Relaxed crystal structures

TiVO3 (R3c), relaxed in r2SCAN+U+rVV10:
{"group": "R3c", "cell": {"a": 5.066, "c": 13.931}, "sites": [["Ti", "6a", 0, 0, 0], ["V", "6a", 0, 0, 0.1999], ["O", "18b", 0.0125, 0.3682, 0.268]]}

LiTiVO4 (Imma), relaxed in r2SCAN+U+rVV10:
{"group": "Imma", "cell": {"a": 5.897, "b": 5.855, "c": 8.414}, "sites": [["Li", "4e", 0, 0.25, 0.6214], ["Ti", "4c", 0.25, 0.25, 0.25], ["V", "4a", 0, 0, 0], ["O", "8h", 0, 0.0266, 0.2431], ["O", "8i", 0.2289, 0.25, 0.0167]]}

MnTiO3 (R-3), relaxed in r2SCAN+U+rVV10:
{"group": "R-3", "cell": {"a": 5.133, "c": 14.224}, "sites": [["Mn", "6c", 0, 0, 0.1407], ["Ti", "6c", 0, 0, 0.3525], ["O", "18f", 0.0153, 0.3775, 0.9224]]}

CrTiNbO6 (Pc), relaxed in r2SCAN+U+rVV10:
{"group": "Pc", "cell": {"a": 4.621, "b": 4.624, "c": 10.102, "beta": 117.13}, "sites": [["Cr", "2a", 0, 0.2468, 0], ["Ti", "2a", 0.3284, 0.2263, 0.3314], ["Nb", "2a", 0.671, 0.2731, 0.6668], ["O", "2a", 0.0329, 0.4486, 0.8331], ["O", "2a", 0.3043, 0.0552, 0.4997], ["O", "2a", 0.3611, 0.4413, 0.1682], ["O", "2a", 0.6334, 0.0532, 0.8313], ["O", "2a", 0.694, 0.4455, 0.4977], ["O", "2a", 0.9713, 0.0538, 0.168]]}

Li4Ni3Ti5O16 (Cm), relaxed in r2SCAN+U+rVV10:
{"group": "Cm", "cell": {"a": 10.148, "b": 5.762, "c": 9.434, "beta": 91.41}, "sites": [["Li", "2a", 0, 0, 0], ["Li", "2a", 0.0127, 0, 0.5035], ["Li", "2a", 0.3394, 0, 0.5998], ["Li", "2a", 0.6616, 0, 0.094], ["Ni", "2a", 0.1691, 0, 0.285], ["Ni", "4b", 0.0867, 0.2534, 0.784], ["Ti", "2a", 0.3316, 0, 0.997], ["Ti", "2a", 0.6619, 0, 0.5013], ["Ti", "2a", 0.8286, 0, 0.7693], ["Ti", "4b", 0.406, 0.2469, 0.2762], ["O", "2a", 0.0062, 0, 0.6917], ["O", "2a", 0.1604, 0, 0.8997], ["O", "2a", 0.3437, 0, 0.3941], ["O", "2a", 0.4786, 0, 0.1567], ["O", "2a", 0.5253, 0, 0.6608], ["O", "2a", 0.6644, 0, 0.8841], ["O", "2a", 0.8336, 0, 0.3975], ["O", "2a", 0.9941, 0, 0.1878], ["O", "4b", 0.0797, 0.2569, 0.4037], ["O", "4b", 0.2502, 0.2785, 0.6506], ["O", "4b", 0.262, 0.2291, 0.1501], ["O", "4b", 0.4085, 0.2505, 0.9015]]}

Li4Ni3Ti5O16 (P1), relaxed in r2SCAN+U+rVV10:
{"group": "P1", "cell": {"a": 5.898, "b": 5.859, "c": 8.243, "alpha": 89.9, "beta": 90.19, "gamma": 91.69}, "sites": [["Li", "1a", 0, 0.25, 0.625], ["Li", "1a", 0.0097, 0.7597, 0.3834], ["Li", "1a", 0.5069, 0.7409, 0.1297], ["Li", "1a", 0.4987, 0.2572, 0.8868], ["Ni", "1a", 0.0068, 0.0049, 0.0054], ["Ni", "1a", 0.2523, 0.2516, 0.2581], ["Ni", "1a", 0.5038, -0.0004, 0.5053], ["Ti", "1a", 0.0044, 0.503, 0.0219], ["Ti", "1a", 0.7522, 0.2218, 0.2524], ["Ti", "1a", 0.4961, 0.4997, 0.498], ["Ti", "1a", 0.7682, 0.7498, 0.753], ["Ti", "1a", 0.2627, 0.7621, 0.7631], ["O", "1a", 0.0067, 0.0354, 0.2552], ["O", "1a", 0.9825, 0.4904, 0.2462], ["O", "1a", 0.006, 0.5273, 0.7661], ["O", "1a", 0.0141, 0.9714, 0.7524], ["O", "1a", 0.4971, 0.5269, 0.7418], ["O", "1a", 0.5134, 0.9781, 0.7423], ["O", "1a", 0.5095, 0.0096, 0.2727], ["O", "1a", 0.4998, 0.4679, 0.2667], ["O", "1a", 0.2319, 0.2683, 0.028], ["O", "1a", 0.77, 0.2585, 0.0214], ["O", "1a", 0.7735, 0.7385, 0.9862], ["O", "1a", 0.2397, 0.747, 0.9911], ["O", "1a", 0.7377, 0.7315, 0.5182], ["O", "1a", 0.2876, 0.7542, 0.5158], ["O", "1a", 0.2698, 0.2568, 0.4878], ["O", "1a", 0.7173, 0.2449, 0.4957]]}
